Relaxed crystal structures

PuOCl (P4/nmm), relaxed in r2SCAN:
{"group": "P4/nmm", "origin": 2, "cell": {"a": 4.007, "c": 6.869}, "sites": [["Pu", "2c", 0.25, 0.25, 0.1766], ["O", "2a", 0.75, 0.25, 0], ["Cl", "2c", 0.25, 0.25, 0.6311]]}

UOF (P4/nmm), relaxed in r2SCAN:
{"group": "P4/nmm", "origin": 2, "cell": {"a": 4.023, "c": 5.791}, "sites": [["U", "2c", 0.25, 0.25, 0.2164], ["O", "2a", 0.75, 0.25, 0], ["F", "2b", 0.75, 0.25, 0.5]]}

TiOF (I41md), relaxed in r2SCAN:
{"group": "I4_1md", "cell": {"a": 3.928, "c": 9.762}, "sites": [["Ti", "4a", 0, 0, 0], ["O", "4a", 0, 0, 0.2023], ["F", "4a", 0, 0, 0.7721]]}

ZrOF (P4/mmm), relaxed in r2SCAN:
{"group": "P4/mmm", "cell": {"a": 3.08, "c": 4.225}, "sites": [["Zr", "1a", 0, 0, 0], ["O", "1c", 0.5, 0.5, 0], ["F", "1b", 0, 0, 0.5]]}

HfOF (I41md), relaxed in r2SCAN:
{"group": "I4_1md", "cell": {"a": 4.193, "c": 9.055}, "sites": [["Hf", "4a", 0, 0, 0], ["O", "4a", 0, 0, 0.2398], ["F", "4a", 0, 0, 0.7438]]}
